Relaxed structures: La5GaTe8

In La5GaTe8, one La atom in 10 (site 2 of 2) was replaced by Ca, Sr or Y. All runs used one cell of 28 atoms, in which the atoms and the lattice relaxed.

La5GaTe8 (I-4), relaxed in r2SCAN:
{"group": "I-4", "cell": {"a": 9.717, "c": 9.735}, "sites": [["Ga", "2d", 0, 0.5, 0.75], ["La", "2a", 0, 0, 0], ["La", "8g", 0.1285, 0.7527, 0.3784], ["Te", "8g", 0.0746, 0.8251, 0.7026], ["Te", "8g", 0.0752, 0.6778, 0.058]]}

Ca substituting for La (site 2 of 2) in La5GaTe8 (I-4), 1 in 10, relaxed in r2SCAN:
28
Lattice="-9.6797 0.0274 0.0223 0.0273 -9.6933 0.0184 -0.0223 -0.0185 9.7813" pbc="T T T"
Te -0.783 -6.592 0.631
Te -8.921 -3.066 0.591
La -7.295 -6.073 1.153
La -2.394 -3.556 1.171
Te -4.238 -6.626 1.981
Te -5.496 -3.201 1.984
Ga -4.723 -9.324 2.866
Te -7.697 -9.149 2.869
Te -1.613 -0.524 2.91
Ca -1.264 -7.162 3.76
La -8.403 -2.47 3.755
Te -7.928 -5.639 4.293
Te -1.733 -4.069 4.279
La -4.824 -4.868 4.892
Te -4.182 -8.009 5.462
Te -5.572 -1.786 5.493
La -2.389 -1.233 6.043
La -7.373 -8.451 6.097
Te -0.777 -7.971 6.872
Te -8.978 -1.693 6.878
Ga -0.066 -4.968 7.506
Te -6.551 -5.565 7.798
Te -3.137 -4.169 7.807
La -3.652 -7.283 8.597
La -6.07 -2.457 8.617
Te -6.57 -8.962 9.162
Te -3.125 -0.758 9.182
La 0.004 -9.687 9.743

Ca substituting for La (site 2 of 2) in La5GaTe8 (I-4), 1 in 10, relaxed in PBEsol:
28
Lattice="-9.4872 0.0198 0.0089 0.0198 -9.4695 0.0056 -0.0088 -0.0055 9.5744" pbc="T T T"
Te -8.718 -3.048 0.524
Te -0.797 -6.415 0.568
La -7.164 -5.935 1.128
La -2.343 -3.525 1.158
Te -4.132 -6.416 1.96
Te -5.394 -3.07 1.98
Ga -4.638 -9.336 2.671
Te -7.64 -8.872 2.75
Te -1.569 -0.578 2.829
La -8.256 -2.395 3.649
Ca -1.247 -7.032 3.664
Te -7.804 -5.506 4.246
Te -1.649 -3.97 4.251
La -4.72 -4.745 4.791
Te -4.048 -7.832 5.308
Te -5.481 -1.666 5.313
La -7.19 -8.259 5.948
La -2.344 -1.18 5.943
Te -0.759 -7.798 6.75
Te -8.767 -1.65 6.758
Ga -0.03 -4.789 7.215
Te -6.405 -5.441 7.593
Te -3.086 -4.014 7.604
La -3.568 -7.091 8.407
La -5.932 -2.38 8.415
Te -6.4 -8.72 9.009
Te -3.093 -0.742 9.061
La 0.01 -9.459 9.534

Sr substituting for La (site 2 of 2) in La5GaTe8 (I-4), 1 in 10, relaxed in r2SCAN:
28
Lattice="-9.6877 0.0195 0.0169 0.0194 -9.7368 0.0275 -0.0169 -0.0279 9.8193" pbc="T T T"
Te -0.767 -6.587 0.551
Te -8.921 -3.076 0.592
La -7.298 -6.096 1.158
La -2.398 -3.536 1.174
Te -4.249 -6.66 1.985
Te -5.503 -3.222 1.987
Ga -4.762 -9.342 2.891
Te -7.754 -9.188 2.904
Te -1.671 -0.608 2.863
Sr -1.223 -7.225 3.769
La -8.407 -2.492 3.768
Te -7.891 -5.652 4.315
Te -1.745 -4.042 4.299
La -4.815 -4.883 4.923
Te -4.196 -8.05 5.496
Te -5.573 -1.8 5.515
La -7.371 -8.511 6.143
La -2.384 -1.255 6.064
Te -0.769 -8.065 6.948
Te -8.974 -1.722 6.9
Ga -0.071 -5.048 7.617
Te -6.554 -5.605 7.838
Te -3.142 -4.197 7.843
La -3.66 -7.324 8.633
La -6.075 -2.48 8.646
Te -6.582 -9.018 9.214
Te -3.133 -0.771 9.191
La -0.004 -9.747 9.783

Sr substituting for La (site 2 of 2) in La5GaTe8 (I-4), 1 in 10, relaxed in PBEsol:
28
Lattice="-9.5031 0.0083 0.0081 0.0083 -9.4918 -0.0003 -0.008 0.0003 9.6114" pbc="T T T"
Te -0.786 -6.401 0.482
Te -8.717 -3.059 0.543
La -7.187 -5.954 1.135
La -2.341 -3.531 1.159
Te -4.155 -6.398 1.952
Te -5.386 -3.048 1.995
Ga -4.708 -9.399 2.553
Te -7.705 -8.877 2.786
Te -1.623 -0.667 2.795
Sr -1.213 -7.079 3.66
La -8.277 -2.395 3.674
Te -7.774 -5.497 4.266
Te -1.659 -3.939 4.286
La -4.718 -4.744 4.823
Te -4.073 -7.849 5.335
Te -5.5 -1.668 5.345
La -7.191 -8.286 5.98
La -2.358 -1.18 5.961
Te -0.748 -7.852 6.815
Te -8.794 -1.669 6.796
Ga -0.043 -4.821 7.249
Te -6.426 -5.446 7.632
Te -3.094 -4.028 7.637
La -3.584 -7.112 8.434
La -5.945 -2.383 8.448
Te -6.423 -8.747 9.059
Te -3.097 -0.748 9.079
La -0.003 -9.486 9.584

Y substituting for La (site 2 of 2) in La5GaTe8 (I-4), 1 in 10, relaxed in r2SCAN:
28
Lattice="-9.7157 -0.0307 -0.0101 -0.0307 -9.6723 -0.0062 0.0101 0.0062 9.6952" pbc="T T T"
La -0.035 -9.668 0.008
Te -8.995 -3.148 0.566
Te -0.773 -6.593 0.656
La -7.288 -6.105 1.179
La -2.452 -3.629 1.175
Te -4.142 -6.564 1.976
Te -5.576 -3.162 1.957
Ga -4.842 -0.017 2.485
Te -8.102 -8.948 2.887
Te -1.715 -0.68 2.926
Y -1.32 -7.329 3.646
La -8.453 -2.407 3.662
Te -7.984 -5.574 4.291
Te -1.697 -4.204 4.259
La -4.848 -4.856 4.84
Te -4.126 -7.971 5.387
Te -5.581 -1.728 5.403
La -7.343 -8.425 6.006
La -2.4 -1.237 6.035
Te -0.76 -7.905 6.73
Te -8.992 -1.691 6.801
Ga -0.007 -4.832 7.04
Te -6.551 -5.57 7.731
Te -3.147 -4.12 7.723
La -3.627 -7.229 8.51
La -6.103 -2.456 8.515
Te -6.619 -8.957 9.125
Te -3.116 -0.723 9.148

Y substituting for La (site 2 of 2) in La5GaTe8 (I-4), 1 in 10, relaxed in PBEsol:
28
Lattice="-9.5053 -0.0133 -0.0056 -0.0133 -9.4756 -0.0018 0.0056 0.0018 9.4962" pbc="T T T"
Te -8.779 -3.108 0.497
Te -0.758 -6.414 0.585
La -7.116 -5.964 1.163
La -2.398 -3.54 1.163
Te -5.483 -3.109 1.948
Te -4.008 -6.407 1.965
Ga -4.772 -9.48 2.398
Te -7.919 -8.743 2.8
Te -1.656 -0.677 2.828
Y -1.23 -7.147 3.579
La -8.294 -2.359 3.582
Te -7.878 -5.488 4.242
Te -1.632 -4.075 4.218
La -4.748 -4.756 4.739
Te -3.991 -7.836 5.231
Te -5.486 -1.653 5.245
La -7.158 -8.262 5.89
La -2.352 -1.209 5.903
Te -0.743 -7.774 6.64
Te -8.777 -1.641 6.692
Ga -9.495 -4.735 7.054
Te -6.395 -5.471 7.541
Te -3.094 -4.015 7.538
La -3.541 -7.088 8.334
La -5.961 -2.394 8.335
Te -6.416 -8.747 8.989
Te -3.095 -0.734 8.999
La -0.014 -9.465 9.492
